Relaxed structures from a DFT study of these cases:
- an O vacancy with added 2 F near the interface of monoclinic HfO2(001) on amorphous SiO2
- an O vacancy near the interface of monoclinic HfO2(001) on amorphous SiO2

They can include metastable forms and reference structures, such as a clean host or a free molecule. Learned potentials proposed many of the starting structures, and made any amorphous part.

A periodic cell (F2Hf50O177Si39), relaxed in r2SCAN:
268
Lattice="11.4649 0 0 0.1224 11.5557 0 0 0 26.6217" pbc="T T T"
O 10.516 1.838 0.102
O 0.537 4.088 0.056
O 2.909 8.652 0.105
O 7.96 8.833 0.091
O 3.474 11.335 0.078
O 1.201 6.738 0.225
O 6.208 4.174 0.29
O 2.817 2.312 0.512
O 9.66 5.323 0.497
O 0.617 9.327 0.529
O 7.481 0.249 0.643
Hf 5.706 11.41 0.691
O 5.482 7.015 0.773
Hf 3.569 6.791 0.982
Hf 10.023 9.029 0.975
Hf 0.812 2.25 1.212
Hf 7.807 4.502 1.239
Hf 9.16 0.794 1.405
Hf 4.78 3.207 1.377
Hf 0.166 5.595 1.581
Hf 2.451 10.122 1.55
O 3.658 4.901 1.747
Hf 6.862 7.994 1.669
O 1.228 0.329 1.761
O 8.348 2.695 1.798
O 5.901 9.735 1.885
O 10.666 7.367 1.992
O 5.528 1.467 2.364
O 10.18 10.704 2.406
O 0.965 3.791 2.537
O 7.798 6.182 2.458
O 3.344 8.381 2.575
O 10.858 1.771 2.73
O 8.655 8.692 2.714
O 6.342 4.043 2.813
O 1.739 6.298 2.801
O 3.921 10.997 2.756
O 3.614 2.879 3.236
O 10.381 5.143 3.231
O 8.205 0.585 3.306
O 1.311 9.769 3.282
O 5.951 7.608 3.503
Hf 0.267 0.031 3.646
Hf 7.201 2.323 3.683
Hf 2.683 4.642 3.686
Hf 9.548 7 3.706
Hf 4.898 9.376 3.743
Hf 4.04 1.077 4.024
Hf 10.919 3.375 4.144
Hf 1.836 7.956 4.128
Hf 8.726 10.318 4.098
Hf 6.379 5.71 4.164
O 1.998 0.831 4.381
O 6.712 10.064 4.45
O 8.911 3.099 4.467
O 4.381 5.43 4.458
O 11.287 7.599 4.544
O 5.939 1.337 5.042
O 10.615 10.576 5.044
O 1.377 3.667 5.087
O 8.285 5.956 5.106
O 3.719 8.276 5.159
O 11.207 1.495 5.316
O 4.433 10.755 5.34
O 6.658 3.811 5.371
O 2.131 6.117 5.397
O 9.009 8.415 5.361
O 3.668 2.061 5.91
O 1.438 8.989 5.928
O 10.567 4.392 5.963
O 8.352 11.275 5.956
O 6.027 6.614 6.052
Hf 1.659 1.774 6.259
Hf 8.543 4.087 6.328
Hf 10.916 8.669 6.329
Hf 6.346 10.989 6.293
Hf 3.997 6.396 6.366
Hf 9.973 0.446 6.701
Hf 5.392 2.778 6.712
Hf 3.183 9.683 6.738
Hf 0.847 5.109 6.763
Hf 7.767 7.379 6.778
O 8.957 2.219 7.031
O 2.191 11.468 6.997
O 4.432 4.559 7.108
O 6.782 9.154 7.098
O 11.383 6.905 7.201
O 10.966 10.311 7.642
O 6.299 1.071 7.673
O 1.739 3.391 7.685
O 8.652 5.69 7.748
O 4.088 7.991 7.764
O 0.174 1.342 7.908
O 4.864 10.56 7.933
O 7.084 3.672 7.977
O 2.529 5.961 8.023
O 9.419 8.242 8.026
O 2.113 9.358 8.527
O 8.958 0.149 8.573
O 4.4 2.484 8.557
O 11.288 4.798 8.593
O 6.749 7.085 8.678
Hf 1.181 11.173 8.841
Hf 7.998 1.932 8.881
Hf 5.747 8.854 8.948
Hf 3.417 4.256 8.957
Hf 10.317 6.569 9.045
Hf 4.841 0.636 9.288
Hf 0.26 2.963 9.307
Hf 7.182 5.253 9.405
Hf 2.58 7.589 9.446
Hf 9.453 9.858 9.371
O 2.826 0.354 9.577
O 9.699 2.737 9.594
O 7.464 9.594 9.747
O 5.175 4.955 9.835
O 0.614 7.132 9.906
O 11.371 10.162 10.179
O 6.741 0.878 10.312
O 2.131 3.23 10.271
O 9.037 5.474 10.366
O 4.519 7.792 10.391
O 0.576 1.042 10.5
O 7.403 3.358 10.55
O 5.215 10.286 10.536
O 2.922 5.652 10.636
O 9.779 7.961 10.73
O 4.46 1.635 11.085
O 2.189 8.804 11.131
O 11.352 3.962 11.185
O 9.066 10.906 11.2
Hf 2.451 1.275 11.433
Hf 9.313 3.72 11.496
O 6.803 6.158 11.488
Hf 4.806 5.96 11.617
Hf 0.207 8.208 11.736
Hf 7.144 10.498 11.658
Hf 6.28 2.222 11.849
Hf 10.908 11.463 11.763
F 9.833 1.768 11.918
Hf 3.917 9.495 11.902
Hf 1.631 4.618 12.008
O 2.962 11.146 12.236
Hf 8.471 7.051 12.38
O 7.557 8.782 12.406
O 5.153 3.915 12.507
O 1.554 6.836 12.615
O 11.098 9.774 12.705
O 2.645 2.916 12.783
O 7.878 3.015 13.049
O 9.436 4.978 13.039
O 4.09 7.707 12.988
O 7.313 0.671 13.054
O 5.438 10.593 13.124
O 10.551 7.088 13.22
O 0.568 0.579 13.26
O 3.404 5.363 13.289
Si 4.066 3.212 13.539
O 4.944 1.731 13.611
O 0.537 4.746 13.64
Si 2.828 6.86 13.613
Si 10.666 5.577 13.931
Si 8.134 1.744 14.016
Si 4.999 0.165 14.248
F 9.631 1.331 14.238
O 7.966 6.827 14.307
O 1.618 9.731 14.286
Si 0.693 11.119 14.512
O 3.698 11.444 14.901
O 3.774 3.461 15.072
O 2.457 7.363 15.103
O 10.708 10.678 15.121
O 5.968 0.215 15.538
O 7.668 2.05 15.526
O 10.472 5.393 15.53
Si 1.796 8.77 15.593
O 9.168 8.636 15.746
O 1.276 0.253 15.834
Si 8.118 7.401 15.792
O 0.334 8.581 16.233
Si 10.443 9.496 16.185
Si 2.848 11.225 16.247
O 6.691 7.879 16.363
Si 6.521 1.415 16.478
Si 4.232 3.585 16.601
O 2.75 9.632 16.59
O 5.511 2.626 16.833
O 4.499 5.156 16.812
O 8.633 6.359 16.953
Si 10.068 5.635 17.079
O 3.354 0.454 17.495
O 3.032 3.087 17.562
O 4.445 7.715 17.58
O 10.162 10.133 17.631
Si 5.958 8.296 17.727
O 11.195 6.586 17.756
O 7.016 0.764 17.862
Si 3.957 6.208 17.918
O 6.157 9.882 17.873
O 2.355 6.142 18.001
O 9.996 4.37 18.125
Si 2.862 1.712 18.397
O 1.32 1.503 18.785
Si 0.961 6.366 18.778
Si 6.856 11.011 18.794
O 6.519 7.646 19.117
Si 9.897 10.476 19.172
O 4.686 5.745 19.29
O 8.291 10.569 19.42
O 10.518 0.301 19.542
Si 10.63 4.257 19.644
O 3.851 1.76 19.662
O 0.576 5.064 19.662
O 1.142 7.668 19.692
Si 0.201 1.352 19.945
O 5.758 11.302 19.94
Si 5.966 6.421 20.015
O 10.903 2.751 20.11
O 10.572 9.328 20.1
O 7.186 5.396 20.239
O 1.675 10.083 20.505
Si 0.586 8.868 20.585
Si 4.668 0.803 20.678
O 9.658 4.886 20.776
O 0.986 0.924 21.313
Si 8.205 5.01 21.439
O 5.707 1.739 21.474
O 5.402 6.848 21.483
O 3.526 0.032 21.561
Si 2.07 11.199 21.633
O 5.162 4.221 22.008
O 7.682 3.58 22.059
O 0.497 8.401 22.133
Si 6.183 3.005 22.333
Si 5.001 5.732 22.585
O 8.216 6.196 22.573
O 1.676 10.553 23.083
O 3.52 5.863 23.152
Si 0.715 9.278 23.468
O 6.07 2.465 23.867
O 5.993 5.87 23.856
Si 7.402 6.625 23.928
O 10.749 9.764 24.009
O 7.144 8.192 24.216
O 10.165 0.685 24.323
O 11.214 2.997 24.417
O 1.752 4.606 24.389
O 8.273 10.452 24.514
O 3.556 1.449 24.584
Si 3.238 5.169 24.596
O 1.345 8.36 24.629
O 10.777 5.538 24.744
Si 9.807 10.771 24.821
Si 4.843 2.435 24.897
O 4.198 3.905 24.954
Si 0.349 4.355 25.064
Si 11.109 1.616 25.201
O 8.205 6.043 25.213
Si 7.282 9.418 25.286
O 1.154 1.098 25.662
O 3.456 6.215 25.748
Si 9.721 6.238 25.745
O 5.949 10.194 25.726
Si 2.787 1.11 25.973
O 10.173 7.743 26.004
Si 1.406 8.22 26.224
O 5.261 1.834 26.365
O 9.985 10.783 26.438

A periodic cell (F2Hf50O177Si39, charge -1, net moment 1 μB), relaxed in r2SCAN:
268
Lattice="11.4649 0 0 0.1224 11.5557 0 0 0 26.6217" pbc="T T T"
O 10.513 1.836 0.098
O 0.534 4.086 0.052
O 2.899 8.649 0.098
O 7.954 8.835 0.095
O 3.47 11.33 0.073
O 1.19 6.736 0.208
O 6.202 4.174 0.281
O 2.805 2.308 0.502
O 9.659 5.316 0.501
O 0.609 9.326 0.522
O 7.472 0.246 0.641
Hf 5.694 11.41 0.713
O 5.473 7.019 0.768
Hf 3.562 6.791 0.984
Hf 10.017 9.027 0.98
Hf 0.806 2.246 1.215
Hf 7.799 4.497 1.238
Hf 9.151 0.79 1.407
Hf 4.777 3.206 1.378
Hf 0.166 5.594 1.585
Hf 2.447 10.116 1.552
O 3.656 4.899 1.738
Hf 6.858 7.985 1.676
O 1.226 0.326 1.756
O 8.343 2.69 1.787
O 5.906 9.73 1.887
O 10.663 7.364 1.986
O 5.524 1.461 2.353
O 10.175 10.698 2.398
O 0.963 3.786 2.534
O 7.794 6.175 2.454
O 3.343 8.377 2.571
O 10.854 1.764 2.725
O 8.653 8.684 2.712
O 3.927 10.991 2.743
O 6.336 4.035 2.804
O 1.743 6.294 2.793
O 3.609 2.874 3.224
O 10.386 5.142 3.229
O 8.203 0.581 3.302
O 1.31 9.763 3.276
O 5.946 7.6 3.501
Hf 0.265 0.028 3.65
Hf 7.2 2.321 3.688
Hf 2.681 4.636 3.692
Hf 9.547 6.996 3.713
Hf 4.897 9.371 3.749
Hf 4.038 1.073 4.025
Hf 1.838 7.952 4.137
Hf 8.722 10.312 4.104
Hf 10.92 3.371 4.151
Hf 6.376 5.701 4.172
O 1.998 0.817 4.375
O 6.711 10.055 4.446
O 8.912 3.098 4.454
O 4.379 5.416 4.457
O 11.289 7.593 4.536
O 5.935 1.331 5.026
O 10.614 10.574 5.034
O 1.381 3.662 5.083
O 8.285 5.951 5.1
O 3.724 8.27 5.16
O 11.212 1.493 5.307
O 4.434 10.751 5.335
O 6.66 3.804 5.358
O 2.133 6.112 5.397
O 9.011 8.408 5.356
O 3.663 2.063 5.889
O 1.44 8.982 5.922
O 8.35 11.265 5.95
O 10.57 4.386 5.958
O 6.025 6.598 6.05
Hf 1.658 1.764 6.266
Hf 8.542 4.081 6.332
Hf 10.916 8.658 6.334
Hf 6.343 10.973 6.306
Hf 3.996 6.383 6.384
Hf 9.972 0.442 6.705
Hf 5.388 2.767 6.711
Hf 0.85 5.1 6.777
Hf 7.765 7.366 6.792
Hf 3.191 9.669 6.752
O 8.965 2.221 7.017
O 2.205 11.46 6.994
O 4.439 4.554 7.117
O 6.774 9.133 7.089
O 11.386 6.894 7.196
O 6.291 1.066 7.647
O 10.971 10.298 7.627
O 1.738 3.378 7.682
O 8.656 5.673 7.741
O 4.09 7.972 7.77
O 0.181 1.329 7.896
O 4.867 10.541 7.932
O 7.073 3.664 7.962
O 2.531 5.943 8.034
O 9.418 8.226 8.013
O 8.972 0.147 8.548
O 4.374 2.461 8.525
O 2.11 9.335 8.518
O 11.291 4.788 8.595
O 6.752 7.06 8.686
Hf 1.183 11.155 8.837
Hf 7.999 1.937 8.888
Hf 3.417 4.234 8.976
Hf 5.756 8.839 8.977
Hf 10.312 6.557 9.051
Hf 4.845 0.631 9.297
Hf 0.258 2.95 9.322
Hf 7.174 5.215 9.43
Hf 9.433 9.855 9.365
Hf 2.591 7.581 9.474
O 2.828 0.301 9.587
O 9.718 2.704 9.605
O 7.458 9.607 9.714
O 5.17 4.913 9.868
O 0.615 7.133 9.898
O 6.778 0.845 10.231
O 11.377 10.135 10.169
O 2.127 3.214 10.278
O 9.034 5.455 10.348
O 4.528 7.771 10.41
O 0.583 1.019 10.475
O 7.424 3.312 10.531
O 5.209 10.291 10.54
O 2.921 5.63 10.655
O 9.773 7.955 10.711
O 4.435 1.662 11.044
O 2.204 8.82 11.136
O 11.35 3.943 11.198
O 9.079 10.916 11.151
Hf 2.463 1.24 11.436
Hf 9.289 3.709 11.509
O 6.791 6.13 11.514
Hf 4.8 5.888 11.667
Hf 0.196 8.223 11.718
Hf 7.126 10.621 11.658
Hf 10.901 11.457 11.731
F 9.822 1.748 11.942
Hf 6.31 2.078 11.909
Hf 3.956 9.479 11.926
Hf 1.629 4.593 12.034
O 3.034 11.146 12.296
Hf 8.435 7.112 12.37
O 7.529 8.805 12.352
O 5.13 3.836 12.572
O 1.529 6.848 12.586
O 11.083 9.787 12.703
O 2.624 2.869 12.803
O 9.423 4.995 13.028
O 4.075 7.694 13.014
O 7.87 3.035 13.061
O 0.605 0.622 13.189
O 7.538 0.638 13.181
O 10.536 7.117 13.211
O 5.491 10.467 13.2
O 3.359 5.373 13.308
Si 4.065 3.069 13.549
O 4.881 1.576 13.633
Si 2.786 6.87 13.604
O 0.52 4.775 13.65
Si 10.641 5.605 13.916
Si 8.255 1.823 14.068
Si 5.024 0.033 14.304
F 9.807 1.75 14.345
O 8.002 6.884 14.328
O 1.579 9.796 14.294
Si 0.724 11.225 14.483
O 3.801 11.14 15.028
O 3.77 3.389 15.071
O 2.352 7.393 15.081
O 10.713 10.871 15.1
O 10.44 5.418 15.523
O 6.02 0.207 15.562
O 7.728 2.062 15.581
Si 1.633 8.773 15.557
O 8.967 8.941 15.649
O 1.372 0.366 15.76
Si 8.117 7.555 15.765
O 0.106 8.572 16.035
Si 10.338 9.644 16.082
Si 2.817 11.148 16.288
O 6.653 7.867 16.364
Si 6.562 1.412 16.485
Si 4.244 3.548 16.585
O 2.47 9.599 16.691
O 5.532 2.611 16.839
O 4.506 5.126 16.781
O 8.785 6.655 16.971
Si 10.124 5.764 17.065
O 3.338 0.38 17.533
O 3.05 3.044 17.554
O 4.441 7.701 17.605
O 10.176 10.213 17.581
O 11.347 6.612 17.707
Si 5.952 8.296 17.735
O 7.028 0.765 17.89
Si 4.009 6.169 17.914
O 6.141 9.883 17.885
O 9.96 4.527 18.149
O 2.423 6.066 18.07
Si 2.868 1.675 18.389
O 1.32 1.488 18.776
Si 1.03 6.366 18.803
Si 6.862 11.005 18.801
O 6.535 7.656 19.123
Si 9.908 10.482 19.135
O 4.779 5.691 19.259
O 8.302 10.54 19.405
O 10.509 0.302 19.564
Si 10.619 4.307 19.642
O 3.858 1.741 19.656
O 0.571 5.098 19.698
O 1.219 7.678 19.706
Si 0.191 1.37 19.926
O 10.887 2.773 20.025
Si 6.007 6.419 20.014
O 10.607 9.309 20.017
O 5.775 11.289 19.967
O 7.239 5.418 20.262
O 1.676 10.12 20.496
Si 0.611 8.884 20.559
Si 4.676 0.799 20.681
O 9.686 4.877 20.837
O 0.98 0.964 21.304
O 5.714 1.745 21.469
Si 8.227 5.015 21.478
O 5.4 6.842 21.468
O 3.522 0.05 21.572
Si 2.059 11.234 21.63
O 5.163 4.223 22.001
O 7.683 3.587 22.083
O 0.49 8.434 22.111
Si 6.181 3.007 22.338
Si 4.998 5.733 22.577
O 8.228 6.201 22.61
O 3.516 5.866 23.141
O 1.655 10.582 23.075
Si 0.702 9.297 23.456
O 6.058 2.464 23.868
O 5.986 5.871 23.851
Si 7.392 6.628 23.953
O 10.73 9.77 23.993
O 7.129 8.194 24.23
O 10.152 0.688 24.321
O 11.222 2.99 24.413
O 1.735 4.631 24.379
O 8.259 10.453 24.514
O 3.546 1.445 24.58
Si 3.228 5.176 24.59
O 1.335 8.38 24.617
O 10.75 5.523 24.741
Si 9.793 10.773 24.819
Si 4.829 2.435 24.898
O 4.181 3.904 24.935
Si 0.34 4.355 25.064
Si 11.106 1.61 25.2
O 8.184 6.042 25.241
Si 7.269 9.424 25.299
O 1.147 1.079 25.651
O 3.454 6.219 25.74
O 5.936 10.198 25.733
Si 9.711 6.234 25.754
Si 2.779 1.102 25.971
O 10.163 7.74 25.997
Si 1.397 8.221 26.215
O 5.25 1.836 26.362
O 9.979 10.78 26.431

A periodic cell (F2Hf50O177Si39, charge -2), relaxed in r2SCAN:
268
Lattice="11.4649 0 0 0.1224 11.5557 0 0 0 26.6217" pbc="T T T"
O 10.497 1.848 0.102
O 0.519 4.098 0.067
O 2.897 8.652 0.116
O 7.942 8.826 0.087
O 3.462 11.335 0.071
O 1.183 6.74 0.218
O 6.205 4.181 0.273
O 2.801 2.316 0.5
O 9.641 5.337 0.491
O 0.603 9.332 0.543
O 7.473 0.24 0.656
Hf 5.695 11.422 0.72
O 5.451 7.008 0.826
Hf 3.532 6.795 1.032
Hf 10.008 9.04 0.993
Hf 0.798 2.258 1.234
Hf 7.792 4.509 1.244
Hf 9.155 0.805 1.423
Hf 4.781 3.214 1.38
Hf 0.155 5.6 1.597
Hf 2.447 10.133 1.572
O 3.642 4.887 1.736
Hf 6.852 7.996 1.688
O 1.214 0.335 1.76
O 8.329 2.703 1.787
O 5.89 9.736 1.878
O 10.648 7.372 1.981
O 5.53 1.476 2.345
O 10.174 10.707 2.402
O 0.969 3.808 2.547
O 7.796 6.188 2.462
O 3.346 8.392 2.584
O 10.805 1.786 2.713
O 8.645 8.708 2.713
O 3.921 11.022 2.737
O 6.328 4.054 2.801
O 1.761 6.319 2.777
O 8.216 0.608 3.321
O 3.643 2.899 3.253
O 10.403 5.168 3.254
O 1.326 9.795 3.305
O 5.981 7.64 3.534
Hf 0.267 0.063 3.655
Hf 7.206 2.342 3.692
Hf 2.686 4.651 3.694
Hf 9.545 7.018 3.72
Hf 4.901 9.403 3.756
Hf 4.046 1.081 4.04
Hf 1.841 7.973 4.146
Hf 8.737 10.331 4.118
Hf 10.93 3.374 4.156
Hf 6.383 5.719 4.174
O 2.012 0.852 4.378
O 4.382 5.474 4.433
O 6.716 10.116 4.434
O 8.916 3.128 4.459
O 11.285 7.642 4.526
O 5.951 1.359 5.043
O 1.398 3.676 5.089
O 8.294 5.972 5.106
O 10.64 10.589 5.056
O 3.74 8.286 5.162
O 11.213 1.513 5.312
O 4.435 10.777 5.342
O 6.661 3.837 5.355
O 2.133 6.128 5.381
O 9.003 8.439 5.357
O 3.686 2.042 5.938
O 10.585 4.382 5.978
O 1.452 8.962 5.96
O 8.37 11.269 5.98
O 6.04 6.601 6.068
Hf 1.674 1.791 6.261
Hf 8.553 4.106 6.33
Hf 10.917 8.697 6.334
Hf 6.357 11.011 6.296
Hf 4.006 6.421 6.366
Hf 9.995 0.458 6.717
Hf 5.419 2.795 6.717
Hf 3.202 9.694 6.741
Hf 0.862 5.131 6.765
Hf 7.781 7.399 6.784
O 8.961 2.229 7.026
O 2.177 11.463 6.974
O 4.404 4.559 7.073
O 6.784 9.163 7.084
O 11.378 6.915 7.193
O 6.328 1.076 7.682
O 1.757 3.411 7.681
O 8.68 5.709 7.746
O 11.007 10.315 7.666
O 4.124 8 7.774
O 0.194 1.371 7.898
O 4.884 10.576 7.939
O 7.081 3.706 7.957
O 2.525 5.988 8.01
O 9.436 8.26 8.052
O 9.022 0.187 8.61
O 4.463 2.523 8.584
O 11.317 4.831 8.603
O 2.172 9.39 8.558
O 6.801 7.123 8.69
Hf 1.205 11.189 8.829
Hf 8.011 1.965 8.88
Hf 3.442 4.279 8.943
Hf 5.778 8.874 8.948
Hf 10.35 6.594 9.055
Hf 4.873 0.651 9.284
Hf 0.28 2.985 9.296
Hf 7.239 5.271 9.392
Hf 2.618 7.594 9.439
Hf 9.487 9.881 9.384
O 2.848 0.424 9.535
O 9.727 2.75 9.619
O 7.491 9.646 9.739
O 5.218 5.017 9.788
O 0.635 7.177 9.938
O 11.415 10.178 10.205
O 6.786 0.893 10.313
O 2.156 3.247 10.261
O 9.095 5.509 10.379
O 4.547 7.825 10.399
O 0.609 1.091 10.475
O 5.235 10.305 10.548
O 7.431 3.392 10.553
O 2.948 5.668 10.624
O 9.833 8.004 10.812
O 4.494 1.628 11.094
O 11.369 3.975 11.182
O 2.228 8.775 11.153
O 9.098 10.903 11.238
Hf 2.498 1.295 11.417
Hf 9.331 3.762 11.498
O 6.862 6.187 11.492
Hf 4.867 5.971 11.57
Hf 10.809 0.015 11.692
Hf 7.154 10.534 11.658
Hf 0.289 8.224 11.775
Hf 6.313 2.237 11.854
Hf 3.953 9.483 11.916
F 9.871 1.821 11.988
Hf 1.65 4.613 11.97
O 2.937 11.117 12.158
Hf 8.514 7.093 12.376
O 7.539 8.801 12.405
O 5.217 3.961 12.459
O 1.612 6.785 12.61
O 11.231 9.893 12.748
O 2.68 2.932 12.769
O 9.473 5.044 13.044
O 4.126 7.656 12.998
O 7.325 0.673 13.068
O 7.926 3.024 13.082
O 5.395 10.641 13.147
O 0.533 0.515 13.248
O 3.455 5.284 13.291
O 10.636 7.141 13.284
Si 4.08 3.353 13.509
O 4.988 1.83 13.601
O 0.569 4.739 13.639
Si 2.881 6.788 13.615
Si 10.722 5.602 13.937
Si 8.144 1.735 14.03
O 1.628 9.416 14.135
Si 4.927 0.263 14.211
Si 0.519 10.74 14.215
F 9.612 1.259 14.32
O 8.034 6.897 14.337
O 3.44 0.108 14.767
O 10.579 10.342 15.018
O 3.815 3.494 15.072
O 2.522 7.199 15.139
O 7.615 2.035 15.529
O 10.534 5.4 15.546
O 5.834 0.238 15.555
Si 1.893 8.649 15.551
O 1.199 11.415 15.65
Si 8.128 7.28 15.878
O 9.259 8.406 16.143
Si 2.722 11.184 16.052
O 0.487 8.531 16.336
Si 10.533 9.365 16.281
O 6.693 7.783 16.421
O 2.946 9.588 16.352
Si 6.464 1.411 16.472
Si 4.202 3.572 16.612
O 5.477 2.621 16.895
O 4.469 5.134 16.886
O 8.529 6.079 16.935
Si 10.042 5.537 17.079
O 3.11 0.418 17.359
O 2.967 3.06 17.526
O 4.4 7.7 17.591
Si 5.918 8.269 17.732
O 10.35 10.188 17.66
O 6.992 0.738 17.839
O 11.072 6.562 17.822
O 6.128 9.857 17.842
Si 3.887 6.205 17.944
O 2.28 6.142 17.992
O 10.054 4.255 18.116
Si 2.758 1.662 18.313
O 1.229 1.541 18.788
Si 0.891 6.367 18.786
Si 6.854 10.977 18.754
O 6.446 7.662 19.155
Si 9.923 10.48 19.172
O 8.303 10.519 19.332
O 4.577 5.786 19.352
O 3.805 1.624 19.536
O 10.463 0.322 19.631
Si 10.615 4.236 19.665
O 0.547 5.069 19.698
O 1.103 7.672 19.688
O 5.792 11.267 19.941
Si 0.17 1.361 19.995
Si 5.888 6.439 20.047
O 10.555 9.336 20.139
O 10.891 2.761 20.225
O 7.102 5.399 20.234
O 1.666 10.077 20.501
Si 4.653 0.772 20.611
Si 0.571 8.868 20.6
O 9.585 4.899 20.724
O 1.008 0.919 21.324
O 5.641 1.792 21.369
Si 8.144 5.018 21.415
O 3.538 0.01 21.537
O 5.365 6.873 21.524
Si 2.081 11.186 21.631
O 7.626 3.584 22.031
O 5.11 4.245 22.012
O 0.508 8.395 22.144
Si 6.121 3.01 22.296
O 8.174 6.204 22.546
Si 4.968 5.747 22.62
O 1.698 10.54 23.078
O 3.494 5.894 23.189
Si 0.718 9.281 23.479
O 6.01 2.422 23.807
O 5.985 5.864 23.869
Si 7.388 6.637 23.924
O 10.749 9.79 23.983
O 7.117 8.201 24.211
O 10.144 0.697 24.323
O 11.205 3.001 24.425
O 1.742 4.601 24.404
O 8.27 10.44 24.504
O 3.521 1.45 24.58
Si 3.222 5.173 24.63
O 1.337 8.372 24.643
O 10.772 5.545 24.744
Si 9.799 10.776 24.82
Si 4.815 2.424 24.885
O 4.198 3.906 24.922
Si 0.336 4.359 25.081
Si 11.094 1.619 25.213
O 8.213 6.054 25.185
Si 7.266 9.426 25.294
O 1.133 1.075 25.648
Si 9.72 6.256 25.747
O 5.94 10.213 25.721
O 3.452 6.205 25.783
Si 2.762 1.106 25.978
O 10.165 7.764 25.989
Si 1.394 8.228 26.244
O 5.255 1.838 26.344
O 9.981 10.781 26.429
